Relaxed structures: Pnma GeSe(100) on P41212 TeO2(110)

6 cells of GeSe(100) on 2 of TeO2(110), with [010] along [001]; the film is strained by +0.4% and −1.5% in the plane and +0.5% along its normal. The learned potential PET-MAD placed the film on the substrate, for up to three pairs of terminations. DFT then relaxed up to 6 Å on each side of the interface, with the rest of the substrate held and the rest of the film rigid, and the same atoms of each slab alone.

The interface (60 Ge, 96 O, 60 Se and 48 Te atoms), relaxed in r2SCAN+rVV10:
264
Lattice="0 7.6001 0 -13.5083 0 0 0 0 61.44" pbc="T T F"
O -8.707 0.999 6.572
O -1.953 0.999 6.572
Te -13.436 0.448 7.035
Te -6.682 0.448 7.035
Te -10.224 1.982 7.04
Te -3.47 1.982 7.04
O -11.292 0.449 7.304
O -4.538 0.449 7.304
O -13.38 1.951 8.148
O -6.626 1.951 8.148
O -7.098 6.646 8.173
O -0.343 6.646 8.173
O -9.777 2.397 8.851
O -3.023 2.397 8.851
O -10.597 5.323 8.913
O -3.843 5.323 8.913
O -8.072 4.394 9.659
O -1.318 4.394 9.659
O -12.178 3.455 10.001
O -5.424 3.455 10.001
Te -10.144 4.003 10.077
Te -3.39 4.003 10.077
Te -6.894 5.776 10.169
Te -0.14 5.776 10.169
Te -13.394 2.041 10.275
Te -6.64 2.041 10.275
O -12.237 0.549 10.443
O -5.483 0.549 10.443
Te -10.146 7.571 10.365
Te -3.392 7.571 10.365
O -8.149 7.1 10.726
O -1.395 7.1 10.726
O -9.803 1.386 11.59
O -3.049 1.386 11.59
O -10.64 6.176 11.574
O -3.886 6.176 11.574
O -7.152 5.154 12.209
O -0.398 5.154 12.209
O -13.082 2.323 12.349
O -6.328 2.323 12.349
O -8.795 3.311 13.215
O -2.041 3.311 13.215
O -11.467 4.289 13.215
O -4.713 4.289 13.215
Te -6.754 3.8 13.468
Te 0 3.8 13.468
Te -9.977 1.9 13.623
Te -3.223 1.9 13.623
Te -10.286 5.7 13.623
Te -3.531 5.7 13.623
Te -6.754 0 13.777
Te 0 0 13.777
O -8.795 0.489 14.03
O -2.041 0.489 14.03
O -11.467 7.111 14.03
O -4.713 7.111 14.03
O -13.101 1.411 14.958
O -6.347 1.411 14.958
O -7.161 6.189 14.958
O -0.407 6.189 14.958
O -9.724 2.389 15.664
O -2.97 2.389 15.664
O -10.539 5.211 15.664
O -3.784 5.211 15.664
O -12.172 3.311 16.592
O -5.418 3.311 16.592
O -8.09 4.289 16.592
O -1.336 4.289 16.592
Te -10.131 3.8 16.845
Te -3.377 3.8 16.845
Te -13.354 1.9 17
Te -6.6 1.9 17
Te -6.909 5.7 17
Te -0.154 5.7 17
Te -10.131 0 17.154
Te -3.377 0 17.154
O -12.172 0.489 17.407
O -5.418 0.489 17.407
O -8.09 7.111 17.407
O -1.336 7.111 17.407
O -9.724 1.411 18.335
O -2.97 1.411 18.335
O -10.539 6.189 18.335
O -3.784 6.189 18.335
O -13.101 2.389 19.041
O -6.347 2.389 19.041
O -7.161 5.211 19.041
O -0.407 5.211 19.041
O -8.795 3.311 19.969
O -2.041 3.311 19.969
O -11.467 4.289 19.969
O -4.713 4.289 19.969
Te -6.754 3.8 20.222
Te 0 3.8 20.222
Te -9.977 1.9 20.377
Te -3.223 1.9 20.377
Te -10.286 5.7 20.377
Te -3.531 5.7 20.377
Te -6.754 0 20.531
Te 0 0 20.531
O -8.795 0.489 20.784
O -2.041 0.489 20.784
O -11.467 7.111 20.784
O -4.713 7.111 20.784
O -0.43 6.124 21.633
O -7.18 6.134 21.656
O -13.127 1.352 21.803
O -6.342 1.362 21.767
O -9.644 2.385 22.427
O -2.903 2.371 22.442
O -10.47 5.19 22.408
O -3.743 5.166 22.412
O -12.126 3.309 23.282
O -5.387 3.288 23.395
O -8.04 4.342 23.541
Te -10.122 3.783 23.621
Te -3.378 3.773 23.634
O -1.283 4.372 23.554
Te -6.876 5.82 23.705
Te -0.122 5.85 23.701
Te -6.646 1.926 23.817
Te -13.363 1.98 23.818
Te -10.123 0.202 23.922
Te -3.359 0.2 23.959
O -8.095 7.219 24.009
O -1.33 7.272 23.954
O -12.19 0.612 24.342
O -5.463 0.559 24.334
O -9.675 1.477 25.12
O -2.936 1.492 25.143
O -10.47 6.199 25.127
O -3.659 6.177 25.168
O -6.687 2.646 25.836
O -13.174 2.9 25.848
O -6.887 5.663 25.837
O -0.113 5.787 25.808
O -9.002 4.26 26.703
O -2.142 4.283 26.768
Te -6.896 4.132 26.904
Te -0.068 4.323 26.946
Te -9.918 5.891 26.927
O -4.779 4.36 27.009
Te -3.441 5.633 26.977
O -11.48 5.076 27.516
Ge -7.478 0.666 30.039
Ge -2.942 0.672 30.038
Ge -11.934 0.68 30.055
Ge -2.938 4.443 30.098
Ge -11.945 4.484 30.088
Se -10.207 2.579 30.218
Se -5.775 2.579 30.247
Se -1.226 2.565 30.244
Ge -7.519 4.472 30.187
Se -5.757 6.355 30.21
Se -1.218 6.355 30.216
Se -10.238 6.369 30.355
Se -12.485 0.671 32.529
Se -7.98 0.664 32.531
Se -3.488 0.66 32.512
Se -3.49 4.462 32.548
Se -12.484 4.458 32.623
Ge -9.722 2.552 32.721
Ge -5.211 2.553 32.737
Se -7.984 4.455 32.657
Ge -5.206 6.37 32.705
Ge -0.677 6.355 32.736
Ge -0.688 2.57 32.764
Ge -9.683 6.373 32.848
Ge -10.727 0.648 35.542
Ge -6.225 0.648 35.542
Ge -1.722 0.648 35.542
Ge -10.727 4.448 35.542
Ge -6.225 4.448 35.542
Ge -1.722 4.448 35.542
Se -12.425 2.541 35.805
Se -7.922 2.541 35.805
Se -3.419 2.541 35.805
Se -12.425 6.341 35.805
Se -7.922 6.341 35.805
Se -3.419 6.341 35.805
Se -10.175 0.641 38.046
Se -5.672 0.641 38.046
Se -1.169 0.641 38.046
Se -10.175 4.441 38.046
Se -5.672 4.441 38.046
Se -1.169 4.441 38.046
Ge -12.982 2.547 38.31
Ge -8.479 2.547 38.31
Ge -3.976 2.547 38.31
Ge -12.982 6.347 38.31
Ge -8.479 6.347 38.31
Ge -3.976 6.347 38.31
Ge -11.943 0.63 41.024
Ge -7.441 0.63 41.024
Ge -2.938 0.63 41.024
Ge -11.943 4.43 41.024
Ge -7.441 4.43 41.024
Ge -2.938 4.43 41.024
Se -10.248 2.537 41.285
Se -5.745 2.537 41.285
Se -1.242 2.537 41.285
Se -10.248 6.337 41.285
Se -5.745 6.337 41.285
Se -1.242 6.337 41.285
Se -12.502 0.637 43.526
Se -7.999 0.637 43.526
Se -3.496 0.637 43.526
Se -12.502 4.437 43.526
Se -7.999 4.437 43.526
Se -3.496 4.437 43.526
Ge -9.695 2.53 43.789
Ge -5.192 2.53 43.789
Ge -0.69 2.53 43.789
Ge -9.695 6.33 43.789
Ge -5.192 6.33 43.789
Ge -0.69 6.33 43.789
Ge -10.727 0.648 46.502
Ge -6.225 0.648 46.502
Ge -1.722 0.648 46.502
Ge -10.727 4.448 46.502
Ge -6.225 4.448 46.502
Ge -1.722 4.448 46.502
Se -12.425 2.541 46.765
Se -7.922 2.541 46.765
Se -3.419 2.541 46.765
Se -12.425 6.341 46.765
Se -7.922 6.341 46.765
Se -3.419 6.341 46.765
Se -10.175 0.641 49.007
Se -5.672 0.641 49.007
Se -1.169 0.641 49.007
Se -10.175 4.441 49.007
Se -5.672 4.441 49.007
Se -1.169 4.441 49.007
Ge -12.982 2.547 49.27
Ge -8.479 2.547 49.27
Ge -3.976 2.547 49.27
Ge -12.982 6.347 49.27
Ge -8.479 6.347 49.27
Ge -3.976 6.347 49.27
Ge -11.933 0.642 52.117
Ge -7.43 0.642 52.117
Ge -2.927 0.642 52.117
Ge -11.933 4.442 52.117
Ge -7.43 4.442 52.117
Ge -2.927 4.442 52.117
Se -10.219 2.541 52.318
Se -5.716 2.541 52.318
Se -1.213 2.541 52.318
Se -10.219 6.341 52.318
Se -5.716 6.341 52.318
Se -1.213 6.341 52.318
Se -12.481 0.639 54.598
Se -7.979 0.639 54.598
Se -3.476 0.639 54.598
Se -12.481 4.439 54.598
Se -7.979 4.439 54.598
Se -3.476 4.439 54.598
Ge -9.695 2.538 54.795
Ge -5.192 2.538 54.795
Ge -0.689 2.538 54.795
Ge -9.695 6.338 54.795
Ge -5.192 6.338 54.795
Ge -0.689 6.338 54.795

The strained slab of Pnma GeSe(100) alone (60 Ge and 60 Se atoms), relaxed in r2SCAN+rVV10:
120
Lattice="0 7.6001 0 -13.5083 0 0 0 0 38.4" pbc="T T F"
Ge -11.988 0.636 6.846
Ge -7.485 0.636 6.847
Ge -2.982 0.637 6.846
Ge -11.988 4.437 6.845
Ge -7.485 4.437 6.846
Ge -2.982 4.437 6.845
Se -10.274 2.537 7.031
Se -5.77 2.537 7.031
Se -1.268 2.537 7.031
Se -10.273 6.337 7.031
Se -5.77 6.337 7.031
Se -1.267 6.337 7.031
Se -12.518 0.636 9.319
Se -8.015 0.637 9.32
Se -3.512 0.636 9.319
Se -12.518 4.436 9.319
Se -8.015 4.437 9.319
Se -3.512 4.436 9.319
Ge -9.73 2.537 9.523
Ge -5.227 2.536 9.523
Ge -0.725 2.536 9.522
Ge -9.73 6.337 9.522
Ge -5.227 6.337 9.523
Ge -0.725 6.336 9.522
Ge -10.767 0.637 12.337
Ge -6.264 0.637 12.337
Ge -1.761 0.637 12.337
Ge -10.767 4.437 12.337
Ge -6.264 4.437 12.337
Ge -1.761 4.437 12.337
Se -12.464 2.53 12.6
Se -7.962 2.53 12.6
Se -3.459 2.53 12.6
Se -12.464 6.33 12.6
Se -7.962 6.33 12.6
Se -3.459 6.33 12.6
Se -10.214 0.63 14.842
Se -5.712 0.63 14.842
Se -1.209 0.63 14.842
Se -10.214 4.43 14.842
Se -5.712 4.43 14.842
Se -1.209 4.43 14.842
Ge -13.021 2.536 15.105
Ge -8.519 2.536 15.105
Ge -4.016 2.536 15.105
Ge -13.021 6.336 15.105
Ge -8.519 6.336 15.105
Ge -4.016 6.336 15.105
Ge -11.983 0.619 17.819
Ge -7.48 0.619 17.819
Ge -2.978 0.619 17.819
Ge -11.983 4.419 17.819
Ge -7.48 4.419 17.819
Ge -2.978 4.419 17.819
Se -10.287 2.526 18.08
Se -5.785 2.526 18.08
Se -1.282 2.526 18.08
Se -10.287 6.326 18.08
Se -5.785 6.326 18.08
Se -1.282 6.326 18.08
Se -12.541 0.626 20.321
Se -8.039 0.626 20.321
Se -3.536 0.626 20.321
Se -12.541 4.426 20.321
Se -8.039 4.426 20.321
Se -3.536 4.426 20.321
Ge -9.735 2.519 20.584
Ge -5.232 2.519 20.584
Ge -0.729 2.519 20.584
Ge -9.735 6.319 20.584
Ge -5.232 6.319 20.584
Ge -0.729 6.319 20.584
Ge -10.767 0.637 23.297
Ge -6.264 0.637 23.297
Ge -1.761 0.637 23.297
Ge -10.767 4.437 23.297
Ge -6.264 4.437 23.297
Ge -1.761 4.437 23.297
Se -12.464 2.53 23.56
Se -7.962 2.53 23.56
Se -3.459 2.53 23.56
Se -12.464 6.33 23.56
Se -7.962 6.33 23.56
Se -3.459 6.33 23.56
Se -10.214 0.63 25.802
Se -5.712 0.63 25.802
Se -1.209 0.63 25.802
Se -10.214 4.43 25.802
Se -5.712 4.43 25.802
Se -1.209 4.43 25.802
Ge -13.021 2.536 26.065
Ge -8.519 2.536 26.065
Ge -4.016 2.536 26.065
Ge -13.021 6.336 26.065
Ge -8.519 6.336 26.065
Ge -4.016 6.336 26.065
Ge -11.973 0.631 28.913
Ge -7.47 0.631 28.913
Ge -2.967 0.631 28.913
Ge -11.973 4.431 28.913
Ge -7.47 4.431 28.913
Ge -2.967 4.431 28.913
Se -10.259 2.53 29.113
Se -5.756 2.53 29.113
Se -1.253 2.53 29.113
Se -10.259 6.33 29.113
Se -5.756 6.33 29.113
Se -1.253 6.33 29.113
Se -12.521 0.628 31.393
Se -8.018 0.628 31.393
Se -3.515 0.628 31.393
Se -12.521 4.428 31.393
Se -8.018 4.428 31.393
Se -3.515 4.428 31.393
Ge -9.734 2.528 31.59
Ge -5.232 2.528 31.59
Ge -0.729 2.528 31.59
Ge -9.734 6.328 31.59
Ge -5.232 6.328 31.59
Ge -0.729 6.328 31.59

The interface (60 Ge, 96 O, 60 Se and 48 Te atoms), relaxed in r2SCAN+rVV10:
264
Lattice="0 7.6001 0 -13.5083 0 0 0 0 64" pbc="T T F"
O -8.369 2.938 7.685
O -1.615 2.938 7.685
Te -9.871 2.231 8.381
Te -3.117 2.231 8.381
Te -7.262 7.58 8.49
Te -0.508 7.58 8.49
O -9.163 0.399 8.687
O -2.409 0.399 8.687
O -13.187 1.213 9.607
O -6.433 1.213 9.607
O -7.305 6.059 9.557
O -0.55 6.059 9.557
O -9.71 2.478 10.29
O -2.956 2.478 10.29
O -10.588 5.314 10.393
O -3.834 5.314 10.393
O -12.237 3.252 11.162
O -5.483 3.252 11.162
O -8.152 4.215 11.415
O -1.398 4.215 11.415
Te -10.238 3.938 11.541
Te -3.483 3.938 11.541
Te -6.966 5.653 11.638
Te -0.212 5.653 11.638
Te -13.419 1.886 11.681
Te -6.665 1.886 11.681
Te -10.203 7.555 11.81
Te -3.449 7.555 11.81
O -8.158 7.076 12.039
O -1.403 7.076 12.039
O -12.25 0.441 12.111
O -5.496 0.441 12.111
O -9.763 1.356 13.03
O -3.009 1.356 13.03
O -10.59 6.146 13.028
O -3.836 6.146 13.028
O -13.097 2.395 13.695
O -6.343 2.395 13.695
O -7.132 5.246 13.738
O -0.378 5.246 13.738
O -8.795 3.311 14.652
O -2.041 3.311 14.652
O -11.467 4.289 14.652
O -4.713 4.289 14.652
Te -6.754 3.8 14.905
Te 0 3.8 14.905
Te -9.977 1.9 15.059
Te -3.223 1.9 15.059
Te -10.286 5.7 15.059
Te -3.531 5.7 15.059
Te -6.754 0 15.213
Te 0 0 15.213
O -8.795 0.489 15.466
O -2.041 0.489 15.466
O -11.467 7.111 15.466
O -4.713 7.111 15.466
O -13.101 1.411 16.395
O -6.347 1.411 16.395
O -7.161 6.189 16.395
O -0.407 6.189 16.395
O -9.724 2.389 17.1
O -2.97 2.389 17.1
O -10.539 5.211 17.1
O -3.784 5.211 17.1
O -12.172 3.311 18.029
O -5.418 3.311 18.029
O -8.09 4.289 18.029
O -1.336 4.289 18.029
Te -10.131 3.8 18.282
Te -3.377 3.8 18.282
Te -13.354 1.9 18.436
Te -6.6 1.9 18.436
Te -6.909 5.7 18.436
Te -0.154 5.7 18.436
Te -10.131 0 18.59
Te -3.377 0 18.59
O -12.172 0.489 18.843
O -5.418 0.489 18.843
O -8.09 7.111 18.843
O -1.336 7.111 18.843
O -9.724 1.411 19.772
O -2.97 1.411 19.772
O -10.539 6.189 19.772
O -3.784 6.189 19.772
O -13.101 2.389 20.477
O -6.347 2.389 20.477
O -7.161 5.211 20.477
O -0.407 5.211 20.477
O -8.795 3.311 21.406
O -2.041 3.311 21.406
O -11.467 4.289 21.406
O -4.713 4.289 21.406
Te -6.754 3.8 21.659
Te 0 3.8 21.659
Te -9.977 1.9 21.813
Te -3.223 1.9 21.813
Te -10.286 5.7 21.813
Te -3.531 5.7 21.813
Te -6.754 0 21.968
Te 0 0 21.968
O -8.795 0.489 22.22
O -2.041 0.489 22.22
O -11.467 7.111 22.22
O -4.713 7.111 22.22
O -6.377 1.459 23.108
O -13.134 1.433 23.155
O -7.149 6.227 23.216
O -0.407 6.196 23.173
O -2.914 2.368 23.845
O -10.525 5.171 23.848
O -9.715 2.335 23.851
O -3.766 5.147 23.852
O -8.053 4.235 24.639
O -12.112 3.296 24.831
O -1.271 4.28 24.845
O -5.377 3.243 24.866
Te -10.06 3.771 25.034
Te -3.331 3.755 25.065
Te -6.546 1.798 25.205
Te -13.293 1.879 25.222
Te -6.896 5.641 25.18
Te -0.092 5.719 25.193
Te -3.271 0.132 25.32
Te -10.037 0.164 25.345
O -5.375 0.352 25.38
O -12.096 0.465 25.495
O -1.253 7.106 25.686
O -8.07 6.976 25.758
O -9.648 1.496 26.508
O -2.993 1.494 26.489
O -10.591 6.296 26.604
O -3.752 6.262 26.554
O -7.337 4.749 27.202
O -6.217 2.103 27.281
O -12.972 2.348 27.318
O -0.233 5.146 27.312
O -4.561 4.238 28.066
Te -6.387 3.619 28.322
O -11.1 4.271 28.287
Te -13.036 3.832 28.41
Te -10.096 5.915 28.395
Te -3.946 6.067 28.459
O -5.537 6.818 28.806
O -11.374 6.953 29.236
Ge -11.742 7.053 31.194
Ge -7.134 7.005 31.317
Ge -11.677 3.177 31.51
Ge -2.675 3.228 31.482
Se -9.955 1.326 31.556
Se -5.5 1.339 31.613
Ge -7.284 3.204 31.62
Se -10.017 5.103 31.599
Ge -2.66 7.061 31.553
Se -0.96 1.34 31.688
Se -5.487 5.088 31.682
Se -0.966 5.145 31.676
Se -7.743 7.019 33.832
Se -3.25 3.221 33.945
Se -12.181 3.223 33.967
Se -7.789 3.214 34.05
Se -3.242 7.032 33.992
Ge -9.509 1.261 34.069
Ge -4.979 1.339 34.127
Ge -9.476 5.187 34.124
Se -12.202 7.02 34.099
Ge -0.367 1.293 34.229
Ge -4.955 5.12 34.184
Ge -0.363 5.167 34.216
Ge -10.505 3.132 36.958
Ge -6.002 3.132 36.958
Ge -1.499 3.132 36.958
Ge -10.505 6.932 36.958
Ge -6.002 6.932 36.958
Ge -1.499 6.932 36.958
Se -12.202 1.225 37.221
Se -7.7 1.225 37.221
Se -3.197 1.225 37.221
Se -12.202 5.025 37.221
Se -7.7 5.025 37.221
Se -3.197 5.025 37.221
Se -9.953 3.125 39.462
Se -5.45 3.125 39.462
Se -0.947 3.125 39.462
Se -9.953 6.925 39.462
Se -5.45 6.925 39.462
Se -0.947 6.925 39.462
Ge -12.759 1.231 39.726
Ge -8.257 1.231 39.726
Ge -3.754 1.231 39.726
Ge -12.759 5.031 39.726
Ge -8.257 5.031 39.726
Ge -3.754 5.031 39.726
Ge -11.721 3.114 42.44
Ge -7.218 3.114 42.44
Ge -2.716 3.114 42.44
Ge -11.721 6.914 42.44
Ge -7.218 6.914 42.44
Ge -2.716 6.914 42.44
Se -10.025 1.221 42.701
Se -5.522 1.221 42.701
Se -1.02 1.221 42.701
Se -10.025 5.021 42.701
Se -5.522 5.021 42.701
Se -1.02 5.021 42.701
Se -12.279 3.122 44.942
Se -7.777 3.122 44.942
Se -3.274 3.122 44.942
Se -12.279 6.921 44.942
Se -7.777 6.921 44.942
Se -3.274 6.921 44.942
Ge -9.473 1.214 45.205
Ge -4.97 1.214 45.205
Ge -0.467 1.214 45.205
Ge -9.473 5.014 45.205
Ge -4.97 5.014 45.205
Ge -0.467 5.014 45.205
Ge -10.505 3.132 47.918
Ge -6.002 3.132 47.918
Ge -1.499 3.132 47.918
Ge -10.505 6.932 47.918
Ge -6.002 6.932 47.918
Ge -1.499 6.932 47.918
Se -12.202 1.225 48.181
Se -7.7 1.225 48.181
Se -3.197 1.225 48.181
Se -12.202 5.025 48.181
Se -7.7 5.025 48.181
Se -3.197 5.025 48.181
Se -9.953 3.125 50.422
Se -5.45 3.125 50.422
Se -0.947 3.125 50.422
Se -9.953 6.925 50.422
Se -5.45 6.925 50.422
Se -0.947 6.925 50.422
Ge -12.759 1.231 50.686
Ge -8.257 1.231 50.686
Ge -3.754 1.231 50.686
Ge -12.759 5.031 50.686
Ge -8.257 5.031 50.686
Ge -3.754 5.031 50.686
Ge -11.71 3.126 53.533
Ge -7.208 3.126 53.533
Ge -2.705 3.126 53.533
Ge -11.71 6.926 53.533
Ge -7.208 6.926 53.533
Ge -2.705 6.926 53.533
Se -9.996 1.225 53.734
Se -5.494 1.225 53.734
Se -0.991 1.225 53.734
Se -9.996 5.025 53.734
Se -5.494 5.025 53.734
Se -0.991 5.025 53.734
Se -12.259 3.123 56.014
Se -7.756 3.123 56.014
Se -3.253 3.123 56.014
Se -12.259 6.923 56.014
Se -7.756 6.923 56.014
Se -3.253 6.923 56.014
Ge -9.472 1.223 56.211
Ge -4.97 1.223 56.211
Ge -0.467 1.223 56.211
Ge -9.472 5.023 56.211
Ge -4.97 5.023 56.211
Ge -0.467 5.023 56.211
